Relaxed surfaces of BeZnTe2 (Pmc21)

Miller indices refer to the conventional cell with roughly a = 4.1 Å, b = 7.2 Å, c = 6.8 Å. A slab's termination, or an adsorbate's site, needn't be the most stable one. Unless it was free, the lattice is the bulk crystal's, which may come from another functional.

A (100) slab (6 Be, 12 Te and 6 Zn atoms), relaxed in r2SCAN+rVV10 with the first 8 atoms held:
24
Lattice="6.8145 0 0 0 7.1721 0 0 0 24.5542" pbc="T T F"
Be 3.412 2.424 11.248
Te 0.955 2.501 11.248
Be 0.005 4.748 11.248
Te 4.362 4.671 11.248
Zn 6.795 1.22 13.307
Te 4.171 1.288 13.307
Te 0.763 5.884 13.307
Zn 3.388 5.952 13.307
Te 0.961 2.458 6.936
Te 4.368 4.714 6.936
Be 3.197 2.791 7.654
Be 6.604 4.381 7.654
Zn 0.02 1.296 9.087
Zn 3.427 5.877 9.087
Te 4.186 1.263 9.215
Te 0.778 5.91 9.215
Be 3.416 2.393 15.392
Te 0.947 2.512 15.387
Te 4.354 4.66 15.387
Be 0.009 4.779 15.392
Zn 6.517 0.857 16.935
Zn 3.11 6.315 16.935
Te 4.1 1.419 17.516
Te 0.693 5.754 17.516

A (120) slab (8 Be, 16 Te and 8 Zn atoms), relaxed in r2SCAN+rVV10:
32
Lattice="6.8145 0 0 0 10.9206 0 0 0 24.1258" pbc="T T F"
Te 0.994 7.966 7.004
Te 4.146 5.351 7.533
Be 3.191 7.509 7.729
Zn 6.592 5.953 7.978
Te 0.708 0.722 8.238
Te 4.437 9.291 8.736
Be 0.14 9.353 8.836
Zn 3.121 0.582 8.937
Be 3.466 4.713 9.793
Te 1 4.698 9.882
Zn 0.066 2.243 10.231
Te 4.24 2.415 10.358
Te 0.838 8.508 11.082
Zn 3.476 8.584 11.136
Te 4.419 6.174 11.518
Be 0.07 6.199 11.567
Te 1.012 1.642 12.607
Be 3.477 1.616 12.559
Zn 0.068 10.152 12.99
Te 4.245 10.228 13.044
Te 0.832 5.4 13.768
Zn 3.473 5.572 13.895
Te 4.407 3.118 14.244
Be 0.059 3.103 14.332
Zn 6.528 7.233 15.189
Be 3.547 9.384 15.289
Te 1.03 9.445 15.39
Te 4.115 7.093 15.888
Zn 3.185 1.863 16.147
Be 6.598 0.307 16.397
Te 0.739 2.464 16.593
Te 4.401 10.77 17.122

A (130) slab (10 Be, 20 Te and 10 Zn atoms), relaxed in r2SCAN+rVV10:
40
Lattice="6.8145 0 0 0 14.2841 0 0 0 22.7207" pbc="T T F"
Te 0.75 1.134 7.025
Te 4.4 12.982 6.968
Te 1.005 8.547 7.147
Te 4.148 5.863 7.179
Zn 3.191 0.819 7.695
Zn 6.592 6.385 7.719
Be 6.592 13.389 7.734
Be 3.21 7.956 7.775
Te 4.419 9.496 9.147
Zn 0.06 2.326 9.246
Be 0.085 9.475 9.208
Te 0.826 11.847 9.247
Zn 3.475 11.97 9.19
Te 1.005 4.789 9.347
Be 3.474 4.802 9.281
Te 4.24 2.443 9.409
Be 0.071 5.923 11.301
Te 4.419 5.895 11.261
Te 0.823 8.291 11.269
Zn 3.457 8.33 11.297
Be 3.479 1.239 11.42
Zn 0.05 13.116 11.424
Te 1.011 1.267 11.46
Te 4.23 13.155 11.452
Te 0.833 4.72 13.311
Be 0.067 2.36 13.44
Te 4.412 2.373 13.374
Zn 3.467 4.836 13.475
Zn 0.067 9.476 13.531
Te 4.233 9.6 13.473
Be 3.492 11.971 13.513
Te 1.012 11.951 13.573
Be 6.618 13.49 14.946
Zn 3.185 0.777 15.002
Zn 6.598 6.343 15.026
Be 3.184 8.058 14.987
Te 0.741 1.299 15.542
Te 4.412 12.899 15.574
Te 4.157 6.028 15.696
Te 0.993 8.464 15.753

A (110) slab (6 Be, 12 Te and 6 Zn atoms), relaxed in r2SCAN+rVV10:
24
Lattice="6.8145 0 0 0 8.2701 0 0 0 22.6848" pbc="T T F"
Te 0.956 4.233 7.035
Te 0.674 8.156 6.981
Zn 3.069 8.251 7.705
Be 3.142 4.144 7.812
Te 4.42 6.109 8.233
Zn 0.149 2.088 8.28
Be 0.128 6.164 8.284
Te 4.263 2.141 8.483
Te 0.822 6.131 10.669
Zn 3.455 6.195 10.733
Be 3.473 2.101 10.837
Te 1.015 2.153 10.78
Be 0.066 4.119 11.848
Te 4.422 4.067 11.905
Zn 0.048 0.025 11.951
Te 4.229 0.088 12.016
Te 0.856 4.079 14.202
Be 3.536 0.056 14.401
Zn 3.556 4.132 14.405
Te 1.012 0.111 14.452
Be 6.549 2.076 14.873
Zn 6.477 6.239 14.979
Te 4.364 1.987 15.65
Te 4.081 6.334 15.704

A (100) slab (10 Be, 20 Te and 10 Zn atoms), relaxed in r2SCAN+rVV10 with the first 16 atoms held:
40
Lattice="6.8145 0 0 0 7.1721 0 0 0 32.7895" pbc="T T F"
Zn 6.795 1.22 13.307
Te 4.171 1.288 13.307
Te 0.763 5.884 13.307
Zn 3.388 5.952 13.307
Be 3.412 2.424 15.365
Te 0.955 2.501 15.365
Be 0.005 4.748 15.365
Te 4.362 4.671 15.365
Zn 6.795 1.22 17.424
Te 4.171 1.288 17.424
Te 0.763 5.884 17.424
Zn 3.388 5.952 17.424
Be 3.412 2.424 19.483
Te 0.955 2.501 19.483
Be 0.005 4.748 19.483
Te 4.362 4.671 19.483
Te 0.955 2.458 6.921
Te 4.362 4.714 6.921
Be 3.187 2.795 7.649
Be 6.595 4.377 7.649
Zn 0.009 1.285 9.065
Zn 3.416 5.887 9.065
Te 4.176 1.271 9.219
Te 0.769 5.901 9.219
Te 0.945 2.488 11.223
Te 4.353 4.684 11.223
Be 3.408 2.429 11.27
Be 0.001 4.743 11.27
Zn 6.8 1.223 21.544
Te 4.17 1.294 21.539
Te 0.763 5.878 21.539
Zn 3.393 5.949 21.544
Be 3.417 2.397 23.628
Te 0.949 2.51 23.628
Te 4.357 4.662 23.628
Be 0.009 4.775 23.628
Zn 6.516 0.856 25.172
Zn 3.109 6.316 25.172
Te 4.1 1.419 25.75
Te 0.693 5.753 25.75
